Relaxed structures from a DFT study of Ni(PF3)4 adsorbed on Al/Ni-terminated NiAl(110) precovered with 12.2 Al per nm²

They can include metastable forms and reference structures, such as a clean host or a free molecule. Learned potentials proposed many of the starting structures, and made any amorphous part.

A slab (Al76Ni56), relaxed in rev-vdW-DF2 with the first 56 atoms held:
132
Lattice="14.112 0 0 -4.704 11.6418 0 0 0 22.5" pbc="T T F"
Ni 0 0 6
Ni 7.056 0 6
Al 4.704 0.832 6
Al 11.76 0.832 6
Ni 2.352 1.663 6
Ni 9.408 1.663 6
Al 0 2.495 6
Al 7.056 2.495 6
Ni 4.704 3.326 6
Ni 11.76 3.326 6
Al 2.352 4.158 6
Al 9.408 4.158 6
Ni 0 4.989 6
Ni 7.056 4.989 6
Al -2.352 5.821 6
Al 4.704 5.821 6
Ni 2.352 6.652 6
Ni 9.408 6.652 6
Al 0 7.484 6
Al 7.056 7.484 6
Ni -2.352 8.316 6
Ni 4.704 8.316 6
Al 2.352 9.147 6
Al 9.408 9.147 6
Ni 0 9.979 6
Ni 7.056 9.979 6
Al -2.352 10.81 6
Al 4.704 10.81 6
Ni 3.528 0 8.037
Ni 10.584 0 8.037
Al 1.176 0.832 8.037
Al 8.232 0.832 8.037
Ni 5.88 1.663 8.037
Ni 12.936 1.663 8.037
Al 3.528 2.495 8.037
Al 10.584 2.495 8.037
Ni 1.176 3.326 8.037
Ni 8.232 3.326 8.037
Al -1.176 4.158 8.037
Al 5.88 4.158 8.037
Ni 3.528 4.989 8.037
Ni 10.584 4.989 8.037
Al 1.176 5.821 8.037
Al 8.232 5.821 8.037
Ni -1.176 6.652 8.037
Ni 5.88 6.652 8.037
Al 3.528 7.484 8.037
Al 10.584 7.484 8.037
Ni 1.176 8.316 8.037
Ni 8.232 8.316 8.037
Al -1.176 9.147 8.037
Al 5.88 9.147 8.037
Ni -3.528 9.979 8.037
Ni 3.528 9.979 8.037
Al 1.176 10.81 8.037
Al 8.232 10.81 8.037
Ni -0.001 0.006 10.045
Ni 9.416 1.694 10.003
Ni 11.77 3.323 10.021
Ni -0.011 4.993 10.021
Ni 2.344 6.622 10.003
Ni -2.35 8.31 10.045
Ni 4.699 8.34 10.032
Al 9.396 9.135 10.04
Al -2.34 10.823 10.04
Ni 2.357 11.617 10.031
Al 11.76 0.826 10.122
Al 4.72 0.852 10.081
Ni 2.369 1.676 10.056
Al 0.01 2.491 10.116
Al 7.043 2.493 10.086
Ni 4.703 3.347 10.095
Al 2.349 4.143 10.106
Al 9.411 4.173 10.107
Ni 7.057 4.968 10.095
Al 4.716 5.822 10.085
Al 11.75 5.824 10.116
Ni 9.391 6.639 10.056
Al 0 7.49 10.122
Al 7.04 7.464 10.081
Al 2.323 9.128 10.082
Ni 0.007 9.992 10.054
Ni 7.049 9.966 10.054
Al 4.733 10.829 10.082
Al 8.274 0.828 11.985
Al 10.588 2.489 12.02
Al -1.177 4.158 12.018
Al 1.171 5.826 12.02
Al 3.486 7.487 11.986
Ni -3.528 9.979 12.002
Ni 3.528 9.979 12.037
Ni 3.534 0.001 12.07
Al 1.189 0.839 12.061
Ni 8.188 3.313 12.133
Ni 3.57 5.002 12.132
Al 10.571 7.477 12.061
Ni 8.227 8.315 12.07
Al 5.838 9.114 12.124
Al -1.177 9.152 12.053
Al 1.219 10.844 12.124
Al 8.233 10.806 12.052
Ni 5.864 1.685 12.191
Al 3.554 2.523 12.16
Al 5.88 4.158 12.23
Al 8.206 5.793 12.16
Ni 5.895 6.631 12.191
Ni 12.958 1.638 12.267
Ni 1.219 3.303 12.286
Ni 10.539 5.012 12.288
Ni -1.198 6.677 12.269
Ni 1.145 8.392 12.325
Ni 5.912 11.566 12.324
Al 9.437 9.19 14.086
Al -2.38 10.767 14.086
Al 4.74 0.819 14.246
Al 7.342 1.954 14.197
Al 9.527 3.645 14.239
Al 2.232 4.67 14.238
Al 4.419 6.357 14.198
Al 7.02 7.497 14.246
Al 2.881 8.796 14.222
Al 4.177 11.161 14.222
Al -0.329 3.089 14.33
Al -2.022 5.227 14.331
Al 11.301 1.429 14.35
Al 0.46 6.887 14.351
Al 13.858 0.358 14.453
Al -2.097 7.958 14.454
Al 0.184 9.67 14.499
Al 6.874 10.288 14.5
Al 2.166 1.886 14.558
Al 9.594 6.43 14.556

A slab (Al76Ni56), relaxed in rev-vdW-DF2 with the first 56 atoms held:
132
Lattice="14.112 0 0 -4.704 11.6418 0 0 0 22.5" pbc="T T F"
Ni 0 0 6
Ni 7.056 0 6
Al 4.704 0.832 6
Al 11.76 0.832 6
Ni 2.352 1.663 6
Ni 9.408 1.663 6
Al 0 2.495 6
Al 7.056 2.495 6
Ni 4.704 3.326 6
Ni 11.76 3.326 6
Al 2.352 4.158 6
Al 9.408 4.158 6
Ni 0 4.989 6
Ni 7.056 4.989 6
Al -2.352 5.821 6
Al 4.704 5.821 6
Ni 2.352 6.652 6
Ni 9.408 6.652 6
Al 0 7.484 6
Al 7.056 7.484 6
Ni -2.352 8.316 6
Ni 4.704 8.316 6
Al 2.352 9.147 6
Al 9.408 9.147 6
Ni 0 9.979 6
Ni 7.056 9.979 6
Al -2.352 10.81 6
Al 4.704 10.81 6
Ni 3.528 0 8.037
Ni 10.584 0 8.037
Al 1.176 0.832 8.037
Al 8.232 0.832 8.037
Ni 5.88 1.663 8.037
Ni 12.936 1.663 8.037
Al 3.528 2.495 8.037
Al 10.584 2.495 8.037
Ni 1.176 3.326 8.037
Ni 8.232 3.326 8.037
Al -1.176 4.158 8.037
Al 5.88 4.158 8.037
Ni 3.528 4.989 8.037
Ni 10.584 4.989 8.037
Al 1.176 5.821 8.037
Al 8.232 5.821 8.037
Ni -1.176 6.652 8.037
Ni 5.88 6.652 8.037
Al 3.528 7.484 8.037
Al 10.584 7.484 8.037
Ni 1.176 8.316 8.037
Ni 8.232 8.316 8.037
Al -1.176 9.147 8.037
Al 5.88 9.147 8.037
Ni -3.528 9.979 8.037
Ni 3.528 9.979 8.037
Al 1.176 10.81 8.037
Al 8.232 10.81 8.037
Al 11.741 0.826 10.049
Ni 2.354 1.67 10.047
Al -0.01 2.489 10.044
Al 7.057 2.503 10.048
Ni 4.684 3.323 10.034
Ni 7.072 5.013 10.023
Ni 9.42 6.675 10.022
Ni -2.355 8.315 10.012
Ni 4.709 8.306 10.045
Ni 0.011 9.962 10.045
Ni 7.063 9.962 10.035
Ni 9.401 11.629 10.043
Ni 7.039 0.004 10.085
Al 4.682 0.813 10.104
Ni 9.395 1.674 10.078
Ni 11.754 3.332 10.06
Al 2.351 4.161 10.055
Al 9.425 4.166 10.094
Ni 0.006 4.989 10.059
Al -2.339 5.818 10.121
Al 4.714 5.835 10.09
Ni 2.352 6.649 10.079
Al -0.008 7.463 10.102
Al 7.06 7.491 10.117
Al 2.361 9.147 10.071
Al 9.411 9.155 10.117
Al -2.348 10.812 10.119
Al 4.697 10.815 10.062
Al 1.175 0.827 12.04
Ni 12.906 1.64 12.042
Ni 1.173 3.294 12.034
Al 5.88 4.188 11.986
Al 8.267 5.814 12.014
Al 10.605 7.481 12.019
Al -1.186 9.139 12.027
Ni 10.545 0.05 12.103
Ni 5.913 1.684 12.067
Al 3.553 2.507 12.123
Al 10.545 2.502 12.133
Ni 8.211 3.289 12.113
Al -1.168 4.156 12.073
Ni 3.486 4.965 12.089
Al 1.192 5.836 12.136
Al 3.54 7.447 12.125
Ni 1.212 8.33 12.102
Al 5.874 9.143 12.056
Ni 3.506 10.053 12.086
Al 8.208 10.798 12.058
Al 8.204 0.855 12.168
Al 1.157 10.804 12.152
Ni 3.511 0.024 12.316
Ni 10.619 4.947 12.265
Ni -1.118 6.633 12.347
Ni 5.885 6.67 12.259
Ni 8.232 8.318 12.261
Ni -3.544 10.014 12.284
Al -0.031 2.482 14.074
Al 4.777 10.688 14.122
Al 11.713 0.816 14.167
Al 4.998 0.896 14.184
Al 6.718 2.964 14.181
Al 2.307 4.195 14.186
Al 9.013 4.426 14.226
Al 4.861 5.167 14.23
Al 2.487 8.999 14.151
Al 11.362 6.347 14.339
Al 7.5 6.79 14.348
Al -0.103 8.094 14.277
Al 9.826 8.587 14.335
Al 7.292 9.556 14.447
Al -1.871 10.264 14.355
Al -4.488 11.308 14.44
Al 2.418 1.397 14.534
Al -0.221 5.282 14.529
Al 5.001 7.919 14.481
Al 11.604 3.606 14.562

A slab (Al76Ni56), relaxed in rev-vdW-DF2 with the first 56 atoms held:
132
Lattice="14.112 0 0 -4.704 11.6418 0 0 0 22.5" pbc="T T F"
Ni 0 0 6
Ni 7.056 0 6
Al 4.704 0.832 6
Al 11.76 0.832 6
Ni 2.352 1.663 6
Ni 9.408 1.663 6
Al 0 2.495 6
Al 7.056 2.495 6
Ni 4.704 3.326 6
Ni 11.76 3.326 6
Al 2.352 4.158 6
Al 9.408 4.158 6
Ni 0 4.989 6
Ni 7.056 4.989 6
Al -2.352 5.821 6
Al 4.704 5.821 6
Ni 2.352 6.652 6
Ni 9.408 6.652 6
Al 0 7.484 6
Al 7.056 7.484 6
Ni -2.352 8.316 6
Ni 4.704 8.316 6
Al 2.352 9.147 6
Al 9.408 9.147 6
Ni 0 9.979 6
Ni 7.056 9.979 6
Al -2.352 10.81 6
Al 4.704 10.81 6
Ni 3.528 0 8.037
Ni 10.584 0 8.037
Al 1.176 0.832 8.037
Al 8.232 0.832 8.037
Ni 5.88 1.663 8.037
Ni 12.936 1.663 8.037
Al 3.528 2.495 8.037
Al 10.584 2.495 8.037
Ni 1.176 3.326 8.037
Ni 8.232 3.326 8.037
Al -1.176 4.158 8.037
Al 5.88 4.158 8.037
Ni 3.528 4.989 8.037
Ni 10.584 4.989 8.037
Al 1.176 5.821 8.037
Al 8.232 5.821 8.037
Ni -1.176 6.652 8.037
Ni 5.88 6.652 8.037
Al 3.528 7.484 8.037
Al 10.584 7.484 8.037
Ni 1.176 8.316 8.037
Ni 8.232 8.316 8.037
Al -1.176 9.147 8.037
Al 5.88 9.147 8.037
Ni -3.528 9.979 8.037
Ni 3.528 9.979 8.037
Al 1.176 10.81 8.037
Al 8.232 10.81 8.037
Ni 0.002 0.006 10.046
Ni 9.423 1.688 10.015
Ni 11.76 3.327 10.023
Ni -0.014 4.965 10.014
Ni 9.406 6.646 10.047
Ni -2.346 8.315 10.049
Al 9.408 9.147 10.036
Ni 7.049 9.979 10.05
Ni 7.052 0.007 10.052
Al 4.702 0.83 10.072
Al 11.763 0.827 10.124
Ni 2.349 1.673 10.058
Al 0.001 2.483 10.125
Al 7.069 2.511 10.09
Ni 4.704 3.326 10.056
Al 2.34 4.14 10.09
Al 9.408 4.17 10.125
Ni 7.059 4.979 10.058
Al -2.355 5.826 10.124
Al 4.707 5.822 10.071
Ni 2.356 6.644 10.052
Al -0.016 7.468 10.092
Al 7.042 7.478 10.052
Ni 4.691 8.321 10.061
Al 2.352 9.147 10.073
Ni 0.012 9.973 10.06
Al -2.338 10.816 10.052
Al 4.719 10.825 10.092
Al 8.267 0.847 12.021
Al 10.589 2.491 12.026
Al -1.18 4.163 12.027
Al 1.142 5.805 12.021
Ni 8.23 8.326 12.026
Ni -3.525 9.967 12.027
Al 1.192 0.826 12.072
Ni 5.881 1.651 12.084
Al 3.543 2.524 12.123
Al 5.866 4.127 12.122
Ni 3.527 5 12.084
Al 8.216 5.825 12.072
Ni 5.864 6.705 12.107
Al 3.527 7.469 12.138
Al 10.589 7.486 12.058
Ni 1.187 8.318 12.105
Al 5.834 9.14 12.113
Al -1.131 9.154 12.112
Ni 3.516 9.975 12.104
Al 1.178 10.824 12.139
Al 8.228 10.809 12.058
Ni -1.161 11.589 12.107
Ni 12.956 1.632 12.305
Ni 1.216 3.307 12.286
Ni 8.193 3.344 12.283
Ni 10.565 5.022 12.305
Ni -1.181 6.725 12.33
Ni 5.887 11.571 12.325
Al 4.632 1.01 14.143
Al 4.778 5.638 14.142
Al 7.01 7.532 14.144
Al 2.356 9.141 14.128
Al 9.407 9.147 14.076
Al -2.307 10.763 14.145
Al 11.351 1.363 14.349
Al 7.229 1.846 14.267
Al -0.349 3.076 14.34
Al 9.756 3.577 14.338
Al 2.18 4.803 14.267
Al -1.942 5.29 14.349
Al 0.524 7.131 14.27
Al 4.181 11.159 14.269
Al 13.904 0.312 14.459
Al 2.145 1.976 14.508
Al 7.264 4.675 14.507
Al 9.615 6.341 14.459
Al -2.152 8.03 14.524
Al 6.856 10.265 14.527

A slab (Al76Ni56), relaxed in rev-vdW-DF2 with the first 56 atoms held:
132
Lattice="14.112 0 0 -4.704 11.6418 0 0 0 22.5" pbc="T T F"
Ni 0 0 6
Ni 7.056 0 6
Al 4.704 0.832 6
Al 11.76 0.832 6
Ni 2.352 1.663 6
Ni 9.408 1.663 6
Al 0 2.495 6
Al 7.056 2.495 6
Ni 4.704 3.326 6
Ni 11.76 3.326 6
Al 2.352 4.158 6
Al 9.408 4.158 6
Ni 0 4.989 6
Ni 7.056 4.989 6
Al -2.352 5.821 6
Al 4.704 5.821 6
Ni 2.352 6.652 6
Ni 9.408 6.652 6
Al 0 7.484 6
Al 7.056 7.484 6
Ni -2.352 8.316 6
Ni 4.704 8.316 6
Al 2.352 9.147 6
Al 9.408 9.147 6
Ni 0 9.979 6
Ni 7.056 9.979 6
Al -2.352 10.81 6
Al 4.704 10.81 6
Ni 3.528 0 8.037
Ni 10.584 0 8.037
Al 1.176 0.832 8.037
Al 8.232 0.832 8.037
Ni 5.88 1.663 8.037
Ni 12.936 1.663 8.037
Al 3.528 2.495 8.037
Al 10.584 2.495 8.037
Ni 1.176 3.326 8.037
Ni 8.232 3.326 8.037
Al -1.176 4.158 8.037
Al 5.88 4.158 8.037
Ni 3.528 4.989 8.037
Ni 10.584 4.989 8.037
Al 1.176 5.821 8.037
Al 8.232 5.821 8.037
Ni -1.176 6.652 8.037
Ni 5.88 6.652 8.037
Al 3.528 7.484 8.037
Al 10.584 7.484 8.037
Ni 1.176 8.316 8.037
Ni 8.232 8.316 8.037
Al -1.176 9.147 8.037
Al 5.88 9.147 8.037
Ni -3.528 9.979 8.037
Ni 3.528 9.979 8.037
Al 1.176 10.81 8.037
Al 8.232 10.81 8.037
Ni 0.01 0.008 10.041
Ni 9.43 1.684 10.008
Ni 11.778 3.335 10.016
Ni -0.012 4.996 10.014
Ni 7.059 4.974 10.047
Ni 9.389 6.651 10.038
Ni -2.355 8.3 10.037
Al 9.39 9.143 10.029
Ni 0.011 9.978 10.049
Al -2.345 10.812 10.036
Al 4.717 0.83 10.069
Al 11.782 0.837 10.097
Ni 2.368 1.675 10.057
Al 0.018 2.497 10.125
Al 7.07 2.505 10.097
Ni 4.712 3.318 10.067
Al 2.345 4.142 10.104
Al 9.411 4.17 10.118
Al 4.706 5.817 10.082
Al 11.748 5.82 10.121
Ni 2.362 6.64 10.054
Al 0 7.484 10.118
Al 7.024 7.479 10.061
Ni 4.674 8.308 10.077
Al 2.331 9.126 10.111
Ni 7.038 9.983 10.056
Al 4.714 10.814 10.076
Ni 2.355 11.631 10.055
Al 8.273 0.86 11.999
Al 10.609 2.496 12.008
Al -1.158 4.16 12.027
Al 1.165 5.815 12.032
Al 10.568 7.469 12.047
Ni 8.211 8.327 12.038
Al -1.195 9.147 12.038
Ni -3.559 9.965 11.999
Ni -1.197 11.621 12.047
Al 1.192 0.833 12.061
Ni 5.878 1.623 12.126
Al 3.581 2.505 12.145
Al 5.895 4.12 12.115
Ni 3.55 5.005 12.103
Al 8.193 5.828 12.063
Ni 5.817 6.724 12.13
Al 5.824 9.158 12.136
Ni 3.542 10.003 12.078
Al 1.212 10.814 12.128
Al 8.226 10.813 12.062
Al 3.473 7.522 12.207
Ni 5.918 11.617 12.173
Ni 12.983 1.648 12.287
Ni 8.238 3.349 12.28
Ni 10.544 4.997 12.322
Ni -1.199 6.68 12.275
Ni 1.126 8.352 12.27
Ni 1.269 3.301 12.369
Al 7.013 7.5 14.146
Al 9.427 9.114 14.083
Al -2.37 10.732 14.081
Al 4.708 0.768 14.215
Al 4.821 5.578 14.154
Al 4.322 11.116 14.162
Al 11.371 1.31 14.294
Al 7.24 1.841 14.262
Al 2.235 4.75 14.282
Al -1.951 5.271 14.348
Al 0.476 6.941 14.345
Al -0.339 3.059 14.351
Al 9.775 3.514 14.359
Al 0.225 9.629 14.431
Al 13.916 0.3 14.466
Al 2.184 1.891 14.524
Al 7.306 4.641 14.515
Al 9.599 6.304 14.453
Al -2.106 7.987 14.455
Al 6.883 10.241 14.576

A slab (Al76F12Ni57P4), relaxed in rev-vdW-DF2 with the first 56 atoms held:
149
Lattice="14.112 0 0 -4.704 11.6418 0 0 0 30" pbc="T T F"
Ni 0 0 6
Ni 7.056 0 6
Al 4.704 0.832 6
Al 11.76 0.832 6
Ni 2.352 1.663 6
Ni 9.408 1.663 6
Al 0 2.495 6
Al 7.056 2.495 6
Ni 4.704 3.326 6
Ni 11.76 3.326 6
Al 2.352 4.158 6
Al 9.408 4.158 6
Ni 0 4.989 6
Ni 7.056 4.989 6
Al -2.352 5.821 6
Al 4.704 5.821 6
Ni 2.352 6.652 6
Ni 9.408 6.652 6
Al 0 7.484 6
Al 7.056 7.484 6
Ni -2.352 8.316 6
Ni 4.704 8.316 6
Al 2.352 9.147 6
Al 9.408 9.147 6
Ni 0 9.979 6
Ni 7.056 9.979 6
Al -2.352 10.81 6
Al 4.704 10.81 6
Ni 3.528 0 8.037
Ni 10.584 0 8.037
Al 1.176 0.832 8.037
Al 8.232 0.832 8.037
Ni 5.88 1.663 8.037
Ni 12.936 1.663 8.037
Al 3.528 2.495 8.037
Al 10.584 2.495 8.037
Ni 1.176 3.326 8.037
Ni 8.232 3.326 8.037
Al -1.176 4.158 8.037
Al 5.88 4.158 8.037
Ni 3.528 4.989 8.037
Ni 10.584 4.989 8.037
Al 1.176 5.821 8.037
Al 8.232 5.821 8.037
Ni -1.176 6.652 8.037
Ni 5.88 6.652 8.037
Al 3.528 7.484 8.037
Al 10.584 7.484 8.037
Ni 1.176 8.316 8.037
Ni 8.232 8.316 8.037
Al -1.176 9.147 8.037
Al 5.88 9.147 8.037
Ni -3.528 9.979 8.037
Ni 3.528 9.979 8.037
Al 1.176 10.81 8.037
Al 8.232 10.81 8.037
Ni 14.107 0.005 10.043
Ni 9.416 1.694 10
Ni 11.768 3.322 10.02
Ni -0.01 4.993 10.021
Ni 2.344 6.622 10
Ni -2.348 8.31 10.045
Ni 4.7 8.341 10.028
Al 9.398 9.134 10.04
Al -2.342 10.823 10.039
Ni 2.356 11.618 10.029
Al 11.758 0.825 10.121
Al 4.721 0.854 10.081
Ni 2.368 1.677 10.056
Al 0.009 2.491 10.114
Al 7.044 2.494 10.087
Ni 4.706 3.349 10.095
Al 2.35 4.144 10.106
Al 9.409 4.172 10.11
Ni 7.056 4.968 10.097
Al 4.718 5.824 10.085
Al 11.75 5.824 10.116
Ni 9.391 6.638 10.057
Al 0.001 7.491 10.12
Al 7.04 7.463 10.081
Al 2.322 9.129 10.082
Ni 0.006 9.994 10.051
Ni 7.051 9.964 10.05
Al 4.734 10.829 10.082
Al 8.275 0.825 11.979
Al 10.585 2.49 12.019
Al -1.177 4.157 12.017
Al 1.174 5.826 12.017
Al 3.485 7.491 11.978
Ni -3.527 9.979 12.003
Ni 3.527 9.978 12.034
Ni 3.53 0.004 12.062
Al 1.185 0.84 12.058
Ni 8.184 3.311 12.143
Ni 3.575 5.006 12.133
Al 10.574 7.474 12.061
Ni 8.23 8.314 12.064
Al 5.84 9.116 12.12
Al -1.174 9.154 12.053
Al 1.216 10.843 12.121
Al 8.23 10.805 12.053
Ni 5.866 1.683 12.194
Al 3.555 2.526 12.157
Al 5.879 4.159 12.233
Al 8.205 5.791 12.161
Ni 5.895 6.634 12.194
Ni 12.956 1.638 12.259
Ni 1.219 3.304 12.281
Ni 10.539 5.012 12.291
Ni -1.196 6.679 12.258
Ni 1.146 8.39 12.332
Ni 5.909 11.568 12.337
Al 9.438 9.187 14.085
Al -2.379 10.773 14.085
Al 4.728 0.819 14.239
Al 7.349 1.932 14.195
Al 9.529 3.642 14.243
Al 2.237 4.666 14.232
Al 4.41 6.376 14.19
Al 7.03 7.498 14.242
Al 2.879 8.796 14.222
Al 4.174 11.157 14.221
Al 11.307 1.431 14.347
Al -0.334 3.083 14.33
Al -2.013 5.235 14.331
Al 0.458 6.883 14.346
Al 13.856 0.353 14.456
Al 2.159 1.896 14.548
Al -2.092 7.965 14.454
Al 0.182 9.671 14.502
Al 6.876 10.285 14.499
Al 9.601 6.42 14.56
F 5.777 4.08 16.262
P 5.862 4.293 17.83
F 1.377 4.878 17.845
F 6.509 5.733 17.82
F 2.987 6.644 17.853
F 4.423 0.923 18.006
F 2.164 1.692 17.985
F 7.177 3.458 18.086
P 2.663 5.319 18.646
P 3.513 1.969 18.763
Ni 4.188 3.932 19.036
F 1.931 5.981 19.88
F 3.201 1.094 20.041
P 4.777 4.159 21.035
F 5.317 5.558 21.526
F 5.942 3.259 21.603
F 3.722 3.911 22.18

A slab (Al76F12Ni57P4), relaxed in rev-vdW-DF2 with the first 56 atoms held:
149
Lattice="14.112 0 0 -4.704 11.6418 0 0 0 30" pbc="T T F"
Ni 0 0 6
Ni 7.056 0 6
Al 4.704 0.832 6
Al 11.76 0.832 6
Ni 2.352 1.663 6
Ni 9.408 1.663 6
Al 0 2.495 6
Al 7.056 2.495 6
Ni 4.704 3.326 6
Ni 11.76 3.326 6
Al 2.352 4.158 6
Al 9.408 4.158 6
Ni 0 4.989 6
Ni 7.056 4.989 6
Al -2.352 5.821 6
Al 4.704 5.821 6
Ni 2.352 6.652 6
Ni 9.408 6.652 6
Al 0 7.484 6
Al 7.056 7.484 6
Ni -2.352 8.316 6
Ni 4.704 8.316 6
Al 2.352 9.147 6
Al 9.408 9.147 6
Ni 0 9.979 6
Ni 7.056 9.979 6
Al -2.352 10.81 6
Al 4.704 10.81 6
Ni 3.528 0 8.037
Ni 10.584 0 8.037
Al 1.176 0.832 8.037
Al 8.232 0.832 8.037
Ni 5.88 1.663 8.037
Ni 12.936 1.663 8.037
Al 3.528 2.495 8.037
Al 10.584 2.495 8.037
Ni 1.176 3.326 8.037
Ni 8.232 3.326 8.037
Al -1.176 4.158 8.037
Al 5.88 4.158 8.037
Ni 3.528 4.989 8.037
Ni 10.584 4.989 8.037
Al 1.176 5.821 8.037
Al 8.232 5.821 8.037
Ni -1.176 6.652 8.037
Ni 5.88 6.652 8.037
Al 3.528 7.484 8.037
Al 10.584 7.484 8.037
Ni 1.176 8.316 8.037
Ni 8.232 8.316 8.037
Al -1.176 9.147 8.037
Al 5.88 9.147 8.037
Ni -3.528 9.979 8.037
Ni 3.528 9.979 8.037
Al 1.176 10.81 8.037
Al 8.232 10.81 8.037
Ni 14.108 0.004 10.043
Ni 9.418 1.694 10
Ni 11.769 3.322 10.021
Ni -0.01 4.992 10.02
Ni 2.344 6.624 10.001
Ni -2.349 8.31 10.044
Ni 4.7 8.341 10.03
Al 9.397 9.134 10.04
Al -2.341 10.824 10.04
Ni 2.356 11.618 10.029
Al 11.759 0.825 10.121
Al 4.719 0.853 10.078
Ni 2.367 1.678 10.056
Al 0.009 2.491 10.115
Al 7.044 2.494 10.085
Ni 4.706 3.349 10.096
Al 2.35 4.144 10.107
Al 9.41 4.172 10.108
Ni 7.055 4.968 10.097
Al 4.716 5.823 10.087
Al 11.75 5.824 10.116
Ni 9.392 6.638 10.057
Al 0 7.491 10.12
Al 7.04 7.463 10.081
Al 2.322 9.129 10.082
Ni 0.006 9.994 10.051
Ni 7.05 9.964 10.052
Al 4.734 10.829 10.082
Al 8.275 0.827 11.978
Al 10.586 2.49 12.02
Al -1.177 4.158 12.017
Al 1.173 5.827 12.017
Al 3.487 7.489 11.983
Ni -3.528 9.978 12
Ni 3.528 9.979 12.032
Ni 3.532 0.005 12.065
Al 1.185 0.839 12.058
Ni 8.185 3.312 12.138
Ni 3.575 5.004 12.138
Al 10.575 7.475 12.061
Ni 8.229 8.312 12.066
Al 5.84 9.114 12.122
Al -1.175 9.153 12.051
Al 1.217 10.844 12.121
Al 8.23 10.805 12.053
Ni 5.862 1.681 12.184
Al 3.554 2.525 12.157
Al 5.88 4.158 12.235
Al 8.206 5.792 12.16
Ni 5.896 6.635 12.192
Ni 12.956 1.638 12.263
Ni 1.218 3.304 12.282
Ni 10.539 5.012 12.293
Ni -1.196 6.679 12.262
Ni 1.148 8.39 12.329
Ni 5.908 11.567 12.334
Al 9.438 9.187 14.084
Al -2.381 10.77 14.082
Al 4.732 0.825 14.244
Al 7.338 1.948 14.186
Al 9.526 3.64 14.242
Al 2.228 4.674 14.235
Al 4.418 6.368 14.198
Al 7.03 7.492 14.245
Al 2.881 8.798 14.222
Al 4.171 11.162 14.218
Al 11.302 1.428 14.349
Al -0.335 3.082 14.331
Al -2.013 5.236 14.331
Al 0.46 6.89 14.347
Al 13.854 0.351 14.456
Al 2.159 1.892 14.546
Al -2.092 7.967 14.456
Al 0.182 9.677 14.496
Al 6.873 10.283 14.5
Al 9.602 6.421 14.557
F 5.657 3.808 16.705
F 2.163 11.048 17.629
F 3.488 4.048 17.678
F 8.02 1.495 17.77
F -1.093 10.756 17.804
F 2.178 1.021 17.889
P 4.922 3.523 18.076
P 6.887 0.7 18.53
P 3.442 0.441 18.644
F 5.418 4.808 18.849
Ni 5.095 1.666 19.038
F 7.778 0.13 19.704
F -2.029 11.454 19.876
P 5.132 2.025 21.106
F 6.191 3.034 21.696
F 3.847 2.61 21.811
F 5.396 0.82 22.088
